Relaxed crystal structures

Ca2CuZn2P3 (P63/mmc), relaxed in PBE:
{"group": "P6_3/mmc", "cell": {"a": 4.043, "c": 21.537}, "sites": [["Ca", "4e", 0, 0, 0.1586], ["Cu", "2c", "1/3", "2/3", 0.25], ["Zn", "4f", "1/3", "2/3", 0.5425], ["P", "2d", "1/3", "2/3", 0.75], ["P", "4f", "1/3", "2/3", 0.0755]]}

CaCuBi (P63/mmc), relaxed in PBE:
{"group": "P6_3/mmc", "cell": {"a": 4.604, "c": 8.298}, "sites": [["Ca", "2a", 0, 0, 0], ["Cu", "2c", "1/3", "2/3", 0.25], ["Bi", "2d", "1/3", "2/3", 0.75]]}

CaCuSb (P63/mmc), relaxed in PBE:
{"group": "P6_3/mmc", "cell": {"a": 4.469, "c": 8.234}, "sites": [["Ca", "2a", 0, 0, 0], ["Cu", "2c", "1/3", "2/3", 0.25], ["Sb", "2d", "1/3", "2/3", 0.75]]}

CaLa3CuSb4 (R3m), relaxed in PBE:
{"group": "R3m", "cell": {"a": 9.306, "c": 11.361}, "sites": [["Cu", "3a", 0, 0, 0], ["Sb", "3a", 0, 0, 0.25], ["Sb", "9b", 0.8407, 0.1593, 0.9268], ["Ca", "3a", 0, 0, 0.7426], ["La", "9b", 0.1735, 0.8265, 0.0963]]}

CaLa3CuBi4 (R3m), relaxed in PBE:
{"group": "R3m", "cell": {"a": 9.475, "c": 11.578}, "sites": [["Cu", "3a", 0, 0, 0], ["Bi", "3a", 0, 0, 0.2517], ["Bi", "9b", 0.8384, 0.1616, 0.925], ["Ca", "3a", 0, 0, 0.7446], ["La", "9b", 0.1718, 0.8282, 0.0938]]}

Ca6CuPb2P (P21/c), relaxed in PBE:
{"group": "P2_1/n", "cell": {"a": 7.146, "b": 8.301, "c": 10.722, "beta": 90.73}, "sites": [["Cu", "2a", 0, 0, 0], ["P", "2d", 0, 0, 0.5], ["Pb", "4e", 0.4598, 0.0923, 0.2453], ["Ca", "4e", 0.6129, 0.4592, 0.2441], ["Ca", "4e", 0.1787, 0.3236, 0.0566], ["Ca", "4e", 0.1624, 0.3019, 0.4445]]}

Ca2La7Cu2Sb9 (P-3), relaxed in PBE:
{"group": "P-3", "cell": {"a": 8.065, "c": 11.348}, "sites": [["Cu", "2d", "1/3", "2/3", 0.2399], ["Ca", "2d", "1/3", "2/3", 0.9808], ["La", "1a", 0, 0, 0], ["La", "6g", 0.3368, 0.0202, 0.3343], ["Sb", "1b", 0, 0, 0.5], ["Sb", "2d", "1/3", "2/3", 0.4856], ["Sb", "6g", 0.3271, 0.3455, 0.1677]]}

Ca2Pr7Cu2Bi9 (P-3), relaxed in PBE:
{"group": "P-3", "cell": {"a": 8.113, "c": 11.444}, "sites": [["Cu", "2d", "1/3", "2/3", 0.243], ["Ca", "2d", "1/3", "2/3", 0.984], ["Pr", "1a", 0, 0, 0], ["Pr", "6g", 0.3354, 0.0168, 0.3354], ["Bi", "1b", 0, 0, 0.5], ["Bi", "2d", "1/3", "2/3", 0.4913], ["Bi", "6g", 0.3283, 0.3406, 0.1667]]}

Ca3Pr6Cu2Bi9 (P-3), relaxed in PBE:
{"group": "P-3", "cell": {"a": 8.118, "c": 11.461}, "sites": [["Cu", "2d", "1/3", "2/3", 0.2425], ["Ca", "2d", "1/3", "2/3", 0.9836], ["Ca", "1a", 0, 0, 0], ["Pr", "6g", 0.3355, 0.0177, 0.3342], ["Bi", "1b", 0, 0, 0.5], ["Bi", "2d", "1/3", "2/3", 0.4904], ["Bi", "6g", 0.3286, 0.3419, 0.168]]}

Ca6Pr3Cu2Bi9 (P-3), relaxed in PBE:
{"group": "P-3", "cell": {"a": 8.054, "c": 11.547}, "sites": [["Cu", "2d", "1/3", "2/3", 0.2522], ["Pr", "2d", "1/3", "2/3", 0.9846], ["Pr", "1a", 0, 0, 0], ["Ca", "6g", 0.3345, 0.025, 0.338], ["Bi", "1b", 0, 0, 0.5], ["Bi", "2d", "1/3", "2/3", 0.4845], ["Bi", "6g", 0.3271, 0.3443, 0.1657]]}
